Relaxed crystal structures

CrPO4 (I41md), relaxed in r2SCAN+U:
{"group": "I4_1md", "cell": {"a": 6.129, "c": 5.607}, "sites": [["Cr", "4a", 0, 0, 0], ["P", "4a", 0, 0, 0.5181], ["O", "8b", 0, 0.315, -0.0251], ["O", "8b", 0, 0.3166, 0.5392]]}
